Relaxed structures: amorphous SiO2/HfO2 with an oxide layer of 50% In and 50% W

Each slab has the added oxide between SiO2 below and HfO2 above. Learned potentials melted, quenched and relaxed it. DFT then relaxed only its middle, for up to 12 steps.

A slab (Hf24In4O114Si24W4), relaxed in r2SCAN:
170
Lattice="10.5 0 0 0 10.5 0 0 0 30" pbc="T T F"
O 5.556 5.339 5.331
O 2.915 6.08 5.358
O 3.831 10.454 5.37
O 4.749 7.971 5.452
O 6.627 9.704 5.474
O 1.243 9.675 5.605
Si 4.431 6.442 5.837
O 7.293 3.114 5.883
O 9.223 9.119 5.873
Si 5.069 9.499 5.91
O 1.045 4.351 5.992
O 0.517 7.113 5.99
Si 2.395 0.167 6.169
O 1.891 1.73 6.223
Si 1.555 5.878 6.247
O 9.864 2.401 6.295
Si 6.113 4.17 6.329
Si 0.204 8.68 6.382
Si 7.862 9.688 6.551
Si 0.844 2.901 6.728
O 4.822 3.277 6.802
Si 8.362 2.306 6.861
O 8.015 0.734 7.04
O 4.457 6.346 7.451
O 5.171 9.845 7.509
O 6.718 4.893 7.668
O 2.683 10.059 7.655
O 1.917 5.953 7.829
O 7.599 8.615 7.766
O 0.293 8.938 7.989
O 8.348 3.036 8.332
O 0.941 3.118 8.341
Si 4.509 2.993 8.381
Si 3.371 5.82 8.513
Si 4.021 10.445 8.491
O 3.85 1.557 8.58
Si 7.117 3.914 8.912
O 3.652 4.265 8.931
O 5.884 2.935 9.227
Si 7.562 8.674 9.364
Si 0.049 8.542 9.561
O 3.378 6.891 9.702
O 7.268 10.206 9.835
O 6.542 7.541 9.935
O 9.009 8.184 9.868
O 4.302 9.811 9.914
Si 0.928 3.033 9.984
O 7.388 4.933 10.163
O 0.821 7.271 10.226
O 0.399 9.943 10.284
O 10.195 2.038 10.441
O 0.889 4.582 10.518
O 2.207 2.323 10.766
Si 6.61 6.194 10.839
Si 10.254 0.589 11.234
O 5.071 5.787 11.191
Si 3.818 6.814 11.236
Si 7.295 0.389 11.336
Si 0.911 6.029 11.288
Si 4.526 9.762 11.512
O 7.103 1.947 11.613
O 8.838 0.089 11.842
O 4.135 8.238 11.92
O 2.479 6.247 12.039
O 6.037 10.056 12.02
O 3.477 0.313 12.107
Si 2.306 1.409 12.124
O 7.247 6.584 12.277
O 0.855 0.748 12.406
O 10.332 6.122 12.439
O 2.6 2.256 13.464
In 7.351 2.675 13.529
O 5.006 6.352 13.847
O 5.336 2.88 13.903
O 1.698 4.506 13.94
O 9.424 3.033 13.976
In 10.03 5.019 14.124
W 6.78 6.535 14.098
In 2.944 6.09 14.336
O 7.781 5.052 14.369
O 7.642 8.004 14.561
W 1.871 2.923 15.039
O 0.969 1.416 15.414
O 7.695 1.693 15.368
Si 5.03 2.752 15.47
O 0.523 6.422 15.454
O 3.435 3.22 15.898
Hf 9.55 2.231 15.97
O 0.525 3.784 15.996
O 3.491 6.716 16.107
O 5.156 1.316 16.161
O 5.896 3.897 16.193
O 6.378 6.633 16.177
O 6.843 9.573 16.637
O 8.68 6.125 16.825
O 9.454 8.413 16.785
W 7.593 7.968 16.857
W 0.023 6.899 17.115
Hf 6.848 1.052 17.179
O 9.05 0.801 17.26
O 8.615 3.482 17.309
Hf 7.04 4.911 17.397
O 1.54 7.672 17.607
Hf 3.63 7.011 17.999
O 4.571 8.722 18.404
O 6.007 2.614 18.539
O 0.123 5.627 18.524
O 5.305 5.563 18.503
O 7.314 7.67 18.531
O 2.771 5.324 18.779
O 3.183 2.143 18.891
O 0.322 2.165 18.918
O 7.345 0.388 19.136
O 10.226 9.294 19.065
Hf 9.397 0.566 19.226
Hf 4.096 3.804 19.249
Hf 9.532 3.826 19.212
O 7.865 4.973 19.329
O 2.701 7.683 20.032
O 8.517 2.371 20.17
Hf 1.836 1.902 20.325
Hf 4.342 9.188 20.259
O 2.648 10.408 20.305
Hf 6.57 1.929 20.356
Hf 1.544 5.649 20.426
In 6.42 5.88 20.414
Hf 1.101 9.02 20.423
O 2.712 3.812 20.752
O 5.497 3.812 20.82
O 0.152 4.171 20.832
O 5.32 0.394 20.891
O 0.204 0.454 20.927
O 0.295 7.224 20.947
O 5.298 7.487 20.928
O 1.436 2.129 22.555
O 6.686 2.13 22.553
O 1.437 5.63 22.557
O 6.687 5.631 22.555
O 1.44 9.124 22.56
O 6.688 9.127 22.556
O 4.159 2.138 22.749
O 9.409 2.128 22.747
O 4.158 5.64 22.751
O 9.41 5.633 22.751
O 4.159 9.135 22.75
O 9.411 9.129 22.75
Hf 0.025 0.38 23.038
Hf 5.274 0.386 23.037
Hf 0.024 3.881 23.038
Hf 5.274 3.888 23.037
Hf 0.028 7.381 23.042
Hf 5.277 7.387 23.039
Hf 2.689 2.136 24.139
Hf 7.937 2.129 24.138
Hf 2.689 5.636 24.143
Hf 7.939 5.63 24.14
Hf 2.691 9.134 24.144
Hf 7.94 9.129 24.14
O 1.393 0.386 24.512
O 6.642 0.384 24.512
O 1.393 3.886 24.513
O 6.643 3.884 24.511
O 1.397 7.38 24.518
O 6.647 7.381 24.513
O 3.835 0.387 24.562
O 9.084 0.38 24.562
O 3.835 3.887 24.563
O 9.084 3.878 24.561
O 3.841 7.388 24.57
O 9.089 7.381 24.568

A slab (Hf24In4O114Si24W4), relaxed in r2SCAN:
170
Lattice="10.5 0 0 0 10.5 0 0 0 30" pbc="T T F"
O 7.792 6.409 5.36
O 9.318 0.576 5.474
O 6.5 4.325 5.513
O 5.131 6.697 5.468
O 0.735 9.336 5.498
O 4.4 3.028 5.55
O 9.634 3.344 5.644
O 1.735 3.892 5.735
O 7.236 1.981 5.799
O 2.828 7.731 5.757
Si 6.416 5.857 5.935
O 10.344 5.91 5.851
Si 8.843 1.992 6.134
Si 5.953 2.95 6.115
O 9.013 8.357 6.114
Si 9.833 9.723 6.21
Si 0.259 4.372 6.255
Si 9.035 6.769 6.316
Si 2.049 9.017 6.355
Si 3.193 3.701 6.463
O 2.794 10.474 6.463
Si 3.943 6.858 6.571
O 3.531 5.275 6.944
O 3.059 2.506 7.586
O 6.294 5.914 7.564
O 9.304 1.963 7.703
O 5.747 2.725 7.704
Si 2.815 0.906 7.815
O 4.352 7.884 7.807
O 1.593 8.544 7.838
O 9.842 10.011 7.81
O 0.318 4.396 7.882
O 8.743 6.346 7.888
Si 10.226 0.905 8.537
O 1.346 0.961 8.506
O 3.918 0.04 8.701
Si 7.461 5.685 8.666
O 7.516 4.09 8.983
Si 6.489 2.828 9.147
O 1.824 6.179 9.063
Si 4.087 8.923 9.064
Si 0.88 4.873 9.33
Si 1.542 7.775 9.251
O 7.263 1.464 9.554
O 7.179 6.742 9.884
O 1.651 3.598 9.963
O 0.129 7.907 10.036
O 2.824 8.45 9.983
O 5.358 8.719 9.996
O 9.864 0.855 10.056
O 5.435 3.075 10.377
O 10.317 5.382 10.483
Si 6.714 8.141 10.597
O 7.661 9.484 10.569
Si 7.353 0.55 10.909
O 3.266 1.926 11.328
Si 10.378 6.83 11.269
Si 1.939 2.931 11.417
O 5.853 0.765 11.587
Si 10.092 0.893 11.644
Si 4.873 2.078 11.552
O 0.625 2.118 11.935
O 8.472 1.074 12.001
O 8.994 6.987 12.115
O 6.531 7.767 12.172
O 0.197 10.046 12.238
O 1.072 7.157 12.294
O 2.289 4.128 12.431
O 5.061 2.675 13.088
Si 7.749 7.265 13.104
Hf 1.102 8.773 13.486
In 3.556 3.983 13.919
O 7.263 5.985 13.945
O 2.869 9.217 14.027
O 8.152 8.45 14.166
In 6.243 1.888 14.687
O 8.044 0.888 14.767
O 0.029 9.979 14.906
O 4.96 4.965 14.973
O 0.512 7.472 14.98
Si 6.557 5.146 15.129
W 8.796 9.843 15.222
O 7.343 3.706 15.282
O 5.553 0.091 15.64
O 10.387 2.212 15.59
O 2.482 3.289 15.563
O 0.216 5.055 15.645
In 3.862 9.338 15.751
O 4.922 7.514 16.106
O 5.072 2.558 16.281
W 0.686 3.499 16.375
O 2.65 5.752 16.416
W 1.221 6.793 16.493
O 6.832 5.794 16.623
O 8.601 9.515 16.897
O 2.083 8.342 16.975
Hf 3.769 3.824 17.185
In 7.86 3.72 17.375
Hf 5.442 0.86 17.58
W 5.606 7.05 17.677
O 3.704 10.214 17.68
O 9.914 3.738 17.817
O 7.265 1.779 17.927
O 6.184 8.816 17.906
O 1.857 3.57 17.951
O 0.284 6.632 18.016
O 4.706 5.337 18.161
O 4.194 2.321 18.501
O 4.088 7.556 18.814
O 7.178 6.864 18.885
O 0.506 1.593 19.031
Hf 2.554 9.066 18.987
O 7.448 3.917 19.389
O 0.556 9.058 19.382
O 5.947 0.298 19.575
Hf 0.52 3.597 19.697
Hf 7.211 8.967 19.737
O 1.88 5.316 20.025
O 8.577 0.038 20.084
Hf 7.413 1.869 20.052
Hf 0.309 6.912 20.145
O 9.693 5.222 20.205
O 2.562 0.055 20.259
Hf 0.078 0.358 20.341
Hf 3.826 1.609 20.323
Hf 3.767 6.127 20.3
Hf 7.495 5.636 20.436
O 9.341 2.535 20.741
O 2.251 2.768 20.741
O 5.549 5.399 20.706
O 2.31 7.739 20.66
O 8.974 7.789 20.673
O 5.642 2.523 20.821
O 5.833 8.199 20.803
O 0.438 1.389 22.368
O 3.935 1.39 22.368
O 7.436 1.39 22.37
O 0.438 6.64 22.36
O 3.938 6.641 22.36
O 7.439 6.641 22.362
O 0.438 3.916 22.558
O 3.935 3.916 22.555
O 7.437 3.917 22.558
O 0.438 9.167 22.558
O 3.943 9.169 22.557
O 7.441 9.17 22.554
Hf 5.685 2.801 22.848
Hf 9.186 2.801 22.849
Hf 2.19 8.053 22.841
Hf 5.691 8.053 22.841
Hf 9.188 8.052 22.844
Hf 2.186 2.798 22.85
Hf 0.439 5.388 23.945
Hf 3.937 5.389 23.944
Hf 7.438 5.389 23.945
Hf 0.438 0.136 23.952
Hf 3.94 0.136 23.951
Hf 7.44 0.136 23.951
O 2.186 1.429 24.326
O 5.683 1.433 24.324
O 9.19 1.431 24.324
O 2.187 6.681 24.313
O 5.688 6.684 24.315
O 9.191 6.682 24.317
O 2.188 4.239 24.375
O 5.686 4.243 24.37
O 9.187 4.241 24.373
O 2.191 9.487 24.371
O 5.693 9.489 24.373
O 9.186 9.488 24.376

A slab (Hf24In4O114Si24W4), relaxed in r2SCAN:
170
Lattice="10.5 0 0 0 10.5 0 0 0 30" pbc="T T F"
O 3.676 7.601 5.276
O 3.082 10.198 5.409
O 5.307 5.463 5.491
O 2.122 2.226 5.572
O 2.661 4.949 5.566
O 0.123 4.007 5.767
O 5.762 9.239 5.782
Si 3.829 6.07 5.873
O 0.396 0.261 6
O 7.866 4.524 6.024
O 7.292 7.121 6.016
Si 4.127 9.036 5.955
Si 1.979 0.696 6.148
O 8.884 2.026 6.125
Si 1.704 3.715 6.129
O 8.358 9.813 6.079
Si 9.169 3.607 6.45
Si 6.698 5.622 6.372
Si 7.172 8.71 6.448
Si 9.377 0.523 6.578
O 3.804 6.419 7.455
O 4.008 9.13 7.571
O 2.336 0.606 7.743
O 1.901 3.538 7.731
O 6.119 5.39 7.923
O 9.402 3.874 8.035
O 7.287 8.563 8.082
O 9.405 0.626 8.205
O 8.967 6.445 8.319
Si 4.685 5.792 8.647
Si 3.455 10.267 8.567
Si 9.754 5.168 8.94
O 0.86 5.498 8.992
Si 8.414 7.812 8.993
O 4.608 0.813 9.089
Si 2.038 4.349 9.132
O 3.648 4.665 9.282
O 9.645 8.826 9.367
Si 9.769 10.433 9.623
O 4.821 7.002 9.691
O 3.009 9.223 9.727
O 0.712 0.236 10.338
O 9.099 4.751 10.322
O 1.513 3.432 10.388
O 7.799 7.291 10.393
Si 3.66 7.878 10.459
O 8.657 0.468 10.642
Si 4.655 1.317 10.726
O 2.369 6.927 10.69
O 6.079 0.708 11.143
O 3.277 0.72 11.31
Si 1.709 0.447 11.624
Si 7.568 1.085 11.64
O 7.721 2.716 11.61
O 4.681 2.789 11.588
Si 8.597 4.086 11.685
O 4.362 8.371 11.79
Si 1.014 3.356 11.944
Si 8.161 6.975 11.941
In 1.095 7.618 12.046
O 9.698 7.226 12.321
O 1.279 1.816 12.414
O 9.968 3.587 12.364
O 7.827 5.374 12.365
O 1.698 9.622 12.597
O 1.726 4.595 12.69
O 7.215 8.022 12.718
O 7.746 0.24 13.028
Si 4.779 3.33 13.148
O 4.113 4.786 13.485
O 2.464 6.996 13.646
In 3.637 8.883 13.572
Si 6.98 9.388 13.553
O 6.213 3.261 13.838
Si 2.616 5.362 13.81
O 5.465 9.666 13.894
O 3.744 2.283 14.032
O 7.688 8.922 14.997
In 7.415 4.248 15.136
O 9.296 4.95 15.176
O 6.509 6.128 15.242
O 2.004 4.976 15.262
O 3.256 10.194 15.355
W 3.13 1.437 15.517
O 1.319 1.581 15.64
O 5.853 1.13 15.712
W 6.775 7.693 16.045
O 8.886 1.279 16.098
Hf 0.305 5.12 16.307
O 5.201 8.237 16.472
W 7.071 1.213 16.91
O 3.643 2.165 17.041
O 7.365 3.19 17.011
W 10.483 1.253 17.08
O 0.116 3.331 17.206
O 0.18 10.01 17.169
O 0.155 6.847 17.264
O 7.718 7.335 17.52
O 7.292 10.032 17.498
O 1.285 1.501 18.494
O 6.087 1.664 18.495
O 9.202 1.583 18.636
Hf 0.514 8.233 18.626
In 3.83 3.272 18.938
O 2.335 7.062 18.883
O 2 4.279 19.001
O 5.612 4.349 18.992
O 2.132 9.549 18.984
O 9.067 4.403 19.107
O 5.455 7.197 19.051
Hf 7.147 8.552 19.143
O 5.418 9.692 19.149
Hf 7.332 3.282 19.199
O 9.17 9.156 19.216
Hf 0.276 3.223 19.342
Hf 3.814 8.364 19.483
O 3.777 1.64 20.17
O 0.176 6.949 20.207
Hf 1.98 0.474 20.423
Hf 9.147 0.35 20.466
Hf 5.594 0.648 20.464
Hf 2.114 5.803 20.462
Hf 5.543 5.809 20.5
O 7.5 6.998 20.452
O 7.397 1.786 20.585
Hf 9.077 5.81 20.595
O 0.279 1.766 20.738
O 3.821 4.515 20.899
O 7.298 9.771 20.909
O 0.356 4.523 20.994
O 7.274 4.502 20.958
O 3.796 7.006 20.956
O 0.372 9.759 20.987
O 3.743 9.77 21.02
O 2.067 0.403 22.616
O 5.567 0.406 22.61
O 9.058 0.405 22.612
O 2.069 5.655 22.62
O 5.572 5.657 22.622
O 9.06 5.656 22.624
O 2.072 3.126 22.809
O 5.568 3.129 22.814
O 9.067 3.129 22.812
O 2.07 8.376 22.811
O 5.573 8.375 22.815
O 9.069 8.375 22.811
Hf 0.32 4.242 23.101
Hf 3.82 4.242 23.102
Hf 7.318 4.246 23.105
Hf 0.319 9.491 23.097
Hf 3.822 9.49 23.095
Hf 7.32 9.492 23.096
Hf 2.069 1.653 24.199
Hf 5.568 1.651 24.198
Hf 9.066 1.655 24.198
Hf 2.071 6.905 24.203
Hf 5.572 6.905 24.208
Hf 9.069 6.906 24.207
O 0.312 0.358 24.568
O 3.822 0.356 24.569
O 7.315 0.359 24.57
O 0.32 2.799 24.621
O 3.817 2.798 24.628
O 7.318 2.801 24.628
O 0.321 5.609 24.575
O 3.82 5.608 24.577
O 7.317 5.609 24.586
O 0.32 8.051 24.626
O 3.821 8.05 24.626
O 7.322 8.053 24.63

A slab (Hf24In4O114Si24W4), relaxed in r2SCAN:
170
Lattice="10.5 0 0 0 10.5 0 0 0 30" pbc="T T F"
O 2.317 4.683 5.234
O 4.77 3.497 5.428
O 10.159 4.002 5.397
O 4.715 6.122 5.505
O 7.372 3.883 5.786
Si 3.841 4.795 5.827
O 1.594 2.268 6.008
Si 1.159 3.825 6.023
O 6.919 7.622 6.038
O 6.469 1.469 6.26
Si 6.066 3.047 6.311
Si 8.874 3.632 6.348
O 2.811 0.039 6.38
O 8.157 9.908 6.381
Si 5.41 7.195 6.515
O 8.982 2.022 6.642
O 4.389 8.449 6.583
O 9.612 7.793 6.795
Si 7.846 0.887 6.937
Si 8.081 8.376 6.922
Si 2.26 1.358 7.157
Si 3.17 9.232 7.274
O 3.602 4.779 7.426
O 1.856 8.238 7.44
O 1.033 4.197 7.609
O 8.996 4.578 7.671
O 5.712 3.369 7.883
Si 0.318 7.854 7.916
O 3.384 2.216 7.969
O 5.585 6.609 8.03
O 1.217 0.791 8.259
Si 4.162 3.597 8.368
O 7.768 0.681 8.523
Si 10.361 4.846 8.523
O 7.567 8.204 8.482
O 3.718 9.927 8.65
O 0.245 6.421 8.689
O 10.392 9.069 8.892
Si 6.5 7.243 9.211
Si 0.581 10.478 9.467
O 10.305 3.887 9.815
Si 7.277 1.245 9.967
O 5.8 1.89 10.049
O 4.085 3.758 9.993
O 7.122 6.099 10.148
O 10.154 1.044 10.221
O 5.7 8.227 10.2
Si 3.235 9.534 10.187
O 8.197 2.439 10.546
O 1.825 10.244 10.464
O 2.865 7.96 10.568
Si 9.812 2.574 10.688
O 7.136 10.412 10.889
Si 5.136 3.002 11.018
Si 5.881 9.47 11.221
O 4.384 10.104 11.182
O 6.123 4.135 11.581
Si 7.113 5.39 11.61
O 8.62 5.006 11.935
O 1.211 5.917 12.014
O 10.379 2.938 12.134
W 2.277 7.368 12.304
O 4.622 2.231 12.366
O 4.155 7.167 12.617
O 1.341 8.761 12.581
O 6.161 8.913 12.714
O 6.614 6.341 12.837
Hf 10.261 4.774 12.912
Si 5.591 7.49 13.259
O 6.763 1.242 13.808
Si 5.234 1.736 13.804
O 9.599 6.165 14.255
O 2.269 7.097 14.269
O 4.356 0.532 14.483
O 9.776 0.962 14.454
O 0.056 3.64 14.626
O 5.133 3.147 14.722
O 5.387 7.77 14.849
In 7.862 10.49 14.991
O 8.021 8.347 15.092
Si 9.283 7.302 15.308
O 0.052 8.315 15.401
Si 1.548 7.737 15.548
W 10.179 2.229 15.658
Hf 4.423 9.458 15.667
O 6.457 5.492 15.945
O 2.409 9.065 16.005
W 5.296 4.178 16.245
O 3.623 4.883 16.224
O 1.217 1.64 16.336
O 8.555 1.415 16.42
O 6.313 9.607 16.503
O 1.506 6.605 16.72
Hf 6.71 7.53 16.657
O 8.794 6.709 16.786
O 9.632 3.519 17.139
O 5.975 2.842 17.237
O 4.655 7.691 17.262
O 4.09 10.495 17.386
In 1.991 0.112 17.471
Hf 3.303 6.181 17.836
In 10.348 5.423 17.894
In 7.936 2.517 18.036
O 5.039 5.026 18.152
O 0.155 9.755 18.206
O 1.892 4.858 18.524
O 6.911 8.129 18.689
Hf 5.495 9.86 18.677
O 7.207 0.563 18.767
O 1.833 7.795 19.044
O 7.403 4.369 19.178
O 2.25 0.972 19.259
O 9.614 7.257 19.473
W 0.215 8.762 19.663
O 10.247 4.649 19.947
Hf 5.477 4.674 20.048
O 4.321 8.914 19.984
O 5.102 0.914 20.104
O 3.826 6.053 20.073
O 8.776 2.19 20.156
O 3.853 3.448 20.31
Hf 1.947 4.531 20.479
Hf 7.79 7.94 20.482
O 9.296 9.436 20.607
Hf 7.133 1.037 20.67
Hf 3.252 1.549 20.694
Hf 8.569 4.05 20.737
Hf 2.963 7.805 20.731
O 1.407 9.328 21.042
O 6.789 6.152 21.064
O 6.749 9.561 21.136
O 1.523 2.717 21.229
O 6.527 2.971 21.194
O 1.475 6.304 21.26
O 7.957 0.947 22.8
O 2.705 0.954 22.792
O 2.703 4.456 22.797
O 7.954 4.453 22.8
O 2.699 7.963 22.794
O 7.951 7.952 22.799
O 0.179 0.955 22.987
O 5.431 0.954 22.993
O 0.178 4.456 22.988
O 5.43 4.455 22.994
O 0.174 7.957 22.988
O 5.426 7.954 22.991
Hf 1.296 2.705 23.278
Hf 6.546 2.704 23.286
Hf 1.292 6.208 23.279
Hf 6.543 6.206 23.285
Hf 1.295 9.706 23.276
Hf 6.544 9.704 23.284
Hf 3.958 0.953 24.378
Hf 9.213 0.951 24.38
Hf 3.958 4.453 24.381
Hf 9.21 4.453 24.381
Hf 3.955 7.956 24.379
Hf 9.208 7.954 24.38
O 2.667 2.707 24.749
O 2.663 6.21 24.75
O 5.107 2.704 24.806
O 7.919 2.706 24.755
O 10.359 2.703 24.801
O 5.104 6.205 24.807
O 7.917 6.206 24.754
O 10.357 6.205 24.803
O 2.666 9.71 24.75
O 5.106 9.702 24.806
O 7.917 9.703 24.757
O 10.359 9.705 24.803

A slab (Hf24In4O114Si24W4), relaxed in r2SCAN:
170
Lattice="10.5 0 0 0 10.5 0 0 0 30" pbc="T T F"
O 1.498 8.148 5.223
O 9.318 9.075 5.325
O 4.139 8.991 5.352
O 3.448 6.298 5.643
O 6.758 9.815 5.592
Si 2.994 7.885 5.826
Si 0.307 8.926 6.014
O 0.81 10.486 6.117
Si 5.265 9.789 6.278
Si 8.231 9.89 6.251
O 5.073 0.924 6.453
O 8.931 0.849 6.642
O 4.364 3.748 6.683
O 0.397 2.699 6.895
Si 3.603 5.219 6.903
Si 0.012 1.104 7.005
Si 4.455 2.186 7.29
O 2.082 4.79 7.334
O 2.825 8.132 7.433
O 10.45 8.149 7.432
O 2.952 1.601 7.488
O 5.263 8.869 7.656
O 8.076 9.159 7.684
Si 1.056 3.74 8.004
O 4.382 6.175 8.011
O 8.307 6.559 8.103
Si 4.171 7.804 8.292
Si 9.045 8.014 8.262
O 0.596 0.721 8.504
O 5.297 2.321 8.689
Si 2.056 1.378 8.821
O 6.665 4.502 8.804
O 10.365 4.466 8.81
O 1.778 2.928 9.22
Si 7.605 5.739 9.323
Si 5.921 3.366 9.698
O 9.438 8.272 9.825
O 3.905 7.957 9.859
O 2.863 0.647 9.981
O 6.718 6.841 10.124
O 7.058 2.517 10.415
Si 10.02 4.27 10.39
O 8.68 5.199 10.427
O 1.278 9.288 10.729
O 4.866 3.851 10.824
O 9.557 2.78 10.909
Si 10.357 8.644 11.1
Si 2.354 10.38 11.321
O 0.734 4.634 11.379
Si 3.79 8.007 11.478
Si 8.115 2.567 11.591
Si 6.657 7.389 11.643
O 7.213 8.92 11.691
O 3.632 9.559 11.89
O 0.043 7.345 12.04
O 5.133 7.424 12.109
O 9.639 9.747 12.072
O 2.604 7.172 12.162
O 7.843 1.092 12.256
O 1.76 0.829 12.416
Si 4.53 3.561 12.41
Si 8.12 9.986 12.485
O 2.954 3.818 12.641
O 7.411 6.359 12.633
O 7.786 3.701 12.703
Si 1.385 4.212 12.829
O 4.974 2.092 12.927
Si 1.27 7.079 13.079
O 5.405 4.669 13.238
Si 6.992 4.963 13.36
O 0.581 3.123 13.667
O 1.265 5.59 13.697
In 6.371 1.217 14.092
O 7.718 9.968 14.06
In 1.314 1.372 14.274
O 1.14 8.059 14.364
O 7.312 5.213 14.936
O 7.909 2.293 14.97
O 5.917 7.886 14.959
O 8.568 7.504 15.523
O 0.196 0.272 15.595
In 9.089 9.486 15.655
O 5.291 0.831 15.86
W 6.915 6.849 15.855
O 2.574 1.133 15.973
O 5.201 5.621 16.343
In 1.376 7.364 16.257
W 8.132 2.132 16.744
O 2.403 5.608 16.671
O 8.003 0.335 16.787
O 3.772 3.254 16.948
W 4.155 1.468 17.083
O 9.659 2.991 17.103
O 6.688 3.068 17.252
O 2.527 8.617 17.335
O 10.378 8.743 17.259
Hf 1.364 10.466 17.329
W 3.957 5.116 17.44
O 6.764 7.363 17.601
O 3.226 0.341 18.152
O 0.715 1.389 18.633
O 3.963 6.51 18.65
O 5.173 1.54 18.671
O 8.215 1.794 18.968
O 4.9 4.303 18.979
O 1.163 4.224 19.11
O 8.262 9.623 19.119
Hf 10.07 3.065 19.21
O 8.229 4.276 19.2
Hf 10.031 8.513 19.333
O 4.85 9.147 19.328
O 1.303 9.623 19.311
Hf 6.544 3.008 19.396
Hf 2.929 8.293 19.426
O 0.992 7.09 19.467
Hf 6.706 8.326 19.462
O 8.651 7.168 19.8
Hf 4.672 0.397 20.592
Hf 8.272 0.501 20.648
Hf 1.396 5.456 20.628
O 6.287 6.727 20.57
Hf 1.331 0.659 20.671
O 3.07 1.561 20.668
Hf 8.094 5.526 20.709
Hf 4.596 5.551 20.662
O 6.45 1.564 20.837
O 10.036 1.771 20.86
O 3.074 6.87 20.895
O 6.426 4.264 21.111
O 9.989 4.626 21.095
O 3.01 9.578 21.114
O 6.64 9.561 21.136
O 9.97 9.61 21.096
O 3.029 4.341 21.166
O 1.256 0.262 22.782
O 4.741 0.255 22.776
O 8.261 0.257 22.781
O 1.258 5.511 22.777
O 4.758 5.507 22.78
O 8.239 5.51 22.782
O 1.252 2.988 22.979
O 4.75 2.978 22.963
O 8.246 2.984 22.969
O 1.256 8.234 22.969
O 4.754 8.23 22.971
O 8.258 8.234 22.979
Hf 3.004 4.101 23.26
Hf 6.496 4.104 23.264
Hf 9.999 4.099 23.262
Hf 6.504 9.345 23.261
Hf 3.005 9.352 23.262
Hf 10.008 9.353 23.268
Hf 1.252 1.516 24.366
Hf 4.748 1.514 24.358
Hf 8.249 1.518 24.36
Hf 1.256 6.768 24.36
Hf 4.753 6.764 24.364
Hf 8.253 6.763 24.366
O 3 0.224 24.738
O 6.499 0.223 24.724
O 10.006 0.225 24.739
O 3.006 5.474 24.732
O 6.499 5.472 24.742
O 10.001 5.474 24.728
O 3.006 2.666 24.788
O 6.496 2.664 24.788
O 9.995 2.665 24.788
O 3.003 7.916 24.79
O 6.503 7.914 24.791
O 10.008 7.914 24.791
